Relaxed structures from a DFT study of NiF2 adsorbed on Ni/Si-terminated NiSi(111)

They can include metastable forms and reference structures, such as a clean host or a free molecule. Learned potentials proposed many of the starting structures, and made any amorphous part.

A slab (F2Ni43Si48), relaxed in rev-vdW-DF2 with the first 51 atoms held:
93
Lattice="12.2077 0 0 -3.6401 9.4845 0 0 0 22.5" pbc="T T F"
Si 10.925 0.632 6
Si 5.643 3.794 6
Si 0.36 6.955 6
Ni 10.224 2.833 6.214
Ni 4.942 5.995 6.214
Ni -0.341 9.156 6.214
Si 5.426 0.475 6.349
Si 0.144 3.637 6.349
Si 7.069 6.798 6.349
Si 1.746 1.488 6.425
Si 8.671 4.65 6.425
Si 3.389 7.811 6.425
Ni 3.874 2.291 6.56
Ni -1.409 5.453 6.56
Ni 5.516 8.614 6.56
Si 8.455 1.331 6.774
Si 3.172 4.492 6.774
Si -2.11 7.654 6.774
Ni 6.365 2.25 7.511
Ni 1.083 5.412 7.511
Ni 8.008 8.573 7.511
Ni -0.119 1.743 7.78
Ni 6.806 4.905 7.78
Ni 1.523 8.066 7.78
Si 9.998 2.662 8.517
Si 4.716 5.824 8.517
Si -0.567 8.985 8.517
Ni 2.372 1.702 8.731
Ni 9.297 4.863 8.731
Ni 4.015 8.025 8.731
Si 6.102 0.357 8.942
Si 4.499 2.505 8.866
Si 0.82 3.518 8.942
Si -0.783 5.667 8.866
Si 7.745 6.68 8.942
Si 6.142 8.828 8.866
Ni 8.229 1.16 9.077
Ni 2.947 4.321 9.077
Ni -2.336 7.483 9.077
Si 0.603 0.2 9.291
Si 7.528 3.361 9.291
Si 2.246 6.522 9.291
Ni 10.721 1.119 10.028
Ni 5.438 4.28 10.028
Ni 0.156 7.441 10.028
Ni 4.236 0.612 10.297
Ni -1.046 3.773 10.297
Ni 5.879 6.934 10.297
Si 2.147 1.531 11.033
Si 9.072 4.692 11.033
Si 3.789 7.854 11.033
Ni 6.737 0.57 11.232
Ni 1.421 3.726 11.262
Ni 8.367 6.887 11.256
Si 8.869 1.391 11.441
Si 3.573 4.492 11.412
Si -0.103 5.547 11.441
Si -1.697 7.673 11.416
Si 6.821 8.701 11.429
Si 5.185 2.366 11.489
Ni 0.401 0.001 11.556
Ni 7.319 3.174 11.578
Ni 2.035 6.334 11.569
Si -0.332 2.219 11.8
Si 6.6 5.382 11.768
Si 1.348 8.558 11.789
Ni 4.476 6.289 12.53
Ni -0.77 9.469 12.534
Ni 9.685 3.164 12.715
Ni -1.97 5.774 12.828
Ni 4.943 8.88 12.825
Ni 3.296 2.594 12.854
Si 6.601 0.321 13.643
Ni 0.492 5.696 13.638
Ni 7.475 8.741 13.615
Ni 5.745 2.53 13.726
Si 1.269 3.423 13.658
Si 8.203 6.469 13.652
Si 0.991 0.07 13.91
Si 9.627 0.986 13.94
Ni 6.324 5.059 13.938
Si 2.604 6.395 13.938
Ni -0.466 1.853 14.004
Si 4.169 4.386 14.023
Si -1.027 7.549 14
Ni 1.173 8.194 13.976
Si 4.231 0.902 14.241
Si 7.772 3.379 14.223
Si 5.865 7.241 14.217
Si -1.038 4.176 14.277
Ni 9.715 2.638 15.272
F -1.366 4.425 15.914
F 7.938 3.33 15.97

A slab (F2Ni43Si48), relaxed in rev-vdW-DF2 with the first 51 atoms held:
93
Lattice="12.2077 0 0 -3.6401 9.4845 0 0 0 22.5" pbc="T T F"
Si 10.925 0.632 6
Si 5.643 3.794 6
Si 0.36 6.955 6
Ni 10.224 2.833 6.214
Ni 4.942 5.995 6.214
Ni -0.341 9.156 6.214
Si 5.426 0.475 6.349
Si 0.144 3.637 6.349
Si 7.069 6.798 6.349
Si 1.746 1.488 6.425
Si 8.671 4.65 6.425
Si 3.389 7.811 6.425
Ni 3.874 2.291 6.56
Ni -1.409 5.453 6.56
Ni 5.516 8.614 6.56
Si 8.455 1.331 6.774
Si 3.172 4.492 6.774
Si -2.11 7.654 6.774
Ni 6.365 2.25 7.511
Ni 1.083 5.412 7.511
Ni 8.008 8.573 7.511
Ni -0.119 1.743 7.78
Ni 6.806 4.905 7.78
Ni 1.523 8.066 7.78
Si 9.998 2.662 8.517
Si 4.716 5.824 8.517
Si -0.567 8.985 8.517
Ni 2.372 1.702 8.731
Ni 9.297 4.863 8.731
Ni 4.015 8.025 8.731
Si 6.102 0.357 8.942
Si 4.499 2.505 8.866
Si 0.82 3.518 8.942
Si -0.783 5.667 8.866
Si 7.745 6.68 8.942
Si 6.142 8.828 8.866
Ni 8.229 1.16 9.077
Ni 2.947 4.321 9.077
Ni -2.336 7.483 9.077
Si 0.603 0.2 9.291
Si 7.528 3.361 9.291
Si 2.246 6.522 9.291
Ni 10.721 1.119 10.028
Ni 5.438 4.28 10.028
Ni 0.156 7.441 10.028
Ni 4.236 0.612 10.297
Ni -1.046 3.773 10.297
Ni 5.879 6.934 10.297
Si 2.147 1.531 11.033
Si 9.072 4.692 11.033
Si 3.789 7.854 11.033
Ni 8.375 6.883 11.212
Ni 6.702 0.562 11.26
Ni 1.399 3.728 11.266
Si 8.852 1.321 11.414
Si 3.555 4.49 11.411
Si -1.694 7.656 11.42
Si 5.156 2.38 11.487
Si -0.11 5.537 11.473
Si 6.817 8.688 11.499
Ni 7.292 3.158 11.596
Ni 2.027 6.322 11.554
Ni -3.248 9.476 11.571
Si -0.308 2.202 11.788
Si 6.637 5.391 11.776
Si 1.334 8.533 11.75
Ni 9.767 3.113 12.517
Ni 4.508 6.298 12.531
Ni -0.802 9.433 12.591
Ni 3.232 2.619 12.805
Ni -1.99 5.757 12.843
Ni 4.926 8.916 12.868
Si 8.241 6.664 13.625
Si 6.532 0.243 13.661
Ni 0.497 5.63 13.686
Ni 7.374 8.859 13.726
Ni 5.712 2.515 13.758
Si 0.935 0.076 13.939
Si 7.873 3.137 13.944
Si 2.596 6.413 13.89
Ni 1.131 8.152 13.913
Si 9.498 1.222 14.039
Ni -0.508 1.848 13.976
Si 4.344 4.494 13.954
Ni 6.539 5.029 13.971
Si -1.065 7.511 14.014
Si 1.34 3.381 14.087
Si -1.053 4.044 14.128
Si 4.164 0.894 14.238
Si 5.88 7.221 14.255
Ni 3.623 2.946 15.22
F 1.68 3.395 15.796
F 3.685 0.837 15.862

A slab (F2Ni43Si48), relaxed in rev-vdW-DF2 with the first 51 atoms held:
93
Lattice="12.2077 0 0 -3.6401 9.4845 0 0 0 22.5" pbc="T T F"
Si 10.925 0.632 6
Si 5.643 3.794 6
Si 0.36 6.955 6
Ni 10.224 2.833 6.214
Ni 4.942 5.995 6.214
Ni -0.341 9.156 6.214
Si 5.426 0.475 6.349
Si 0.144 3.637 6.349
Si 7.069 6.798 6.349
Si 1.746 1.488 6.425
Si 8.671 4.65 6.425
Si 3.389 7.811 6.425
Ni 3.874 2.291 6.56
Ni -1.409 5.453 6.56
Ni 5.516 8.614 6.56
Si 8.455 1.331 6.774
Si 3.172 4.492 6.774
Si -2.11 7.654 6.774
Ni 6.365 2.25 7.511
Ni 1.083 5.412 7.511
Ni 8.008 8.573 7.511
Ni -0.119 1.743 7.78
Ni 6.806 4.905 7.78
Ni 1.523 8.066 7.78
Si 9.998 2.662 8.517
Si 4.716 5.824 8.517
Si -0.567 8.985 8.517
Ni 2.372 1.702 8.731
Ni 9.297 4.863 8.731
Ni 4.015 8.025 8.731
Si 6.102 0.357 8.942
Si 4.499 2.505 8.866
Si 0.82 3.518 8.942
Si -0.783 5.667 8.866
Si 7.745 6.68 8.942
Si 6.142 8.828 8.866
Ni 8.229 1.16 9.077
Ni 2.947 4.321 9.077
Ni -2.336 7.483 9.077
Si 0.603 0.2 9.291
Si 7.528 3.361 9.291
Si 2.246 6.522 9.291
Ni 10.721 1.119 10.028
Ni 5.438 4.28 10.028
Ni 0.156 7.441 10.028
Ni 4.236 0.612 10.297
Ni -1.046 3.773 10.297
Ni 5.879 6.934 10.297
Si 2.147 1.531 11.033
Si 9.072 4.692 11.033
Si 3.789 7.854 11.033
Ni 6.69 0.559 11.23
Ni 1.443 3.717 11.23
Ni 8.343 6.884 11.267
Si 8.839 1.368 11.384
Si 3.582 4.508 11.433
Si -1.711 7.649 11.425
Si 6.846 8.706 11.426
Si 5.17 2.366 11.497
Si -0.112 5.523 11.504
Ni 0.394 0.009 11.566
Ni 7.295 3.165 11.563
Ni 2.023 6.317 11.613
Si -0.325 2.225 11.8
Si 6.592 5.376 11.774
Si 1.168 8.528 11.847
Ni 9.742 3.141 12.559
Ni 4.512 6.285 12.59
Ni -0.862 9.464 12.588
Ni -2.041 5.746 12.832
Ni 5.053 8.989 12.771
Ni 3.284 2.621 12.87
Ni 2.94 8.228 13.168
Si 1.233 3.437 13.622
Si 8.165 6.621 13.662
Ni 7.391 8.855 13.657
Ni 5.72 2.583 13.75
Ni 0.343 5.634 13.75
Si 0.906 0.122 13.938
Si 7.847 3.315 13.896
Si 9.535 1.233 13.976
Ni -0.524 1.888 14.004
Si 4.174 4.428 14.041
Ni 6.389 5.08 13.959
Si 4.346 0.854 14.081
Si 2.438 6.265 14.121
Si -1.298 7.496 14.098
Ni 0.796 8.097 14.118
Si 6.997 0.688 14.297
Si -1.154 4.059 14.277
Si 5.791 7.332 14.25
F 5.36 7.427 15.808
F 7.096 0.471 15.91
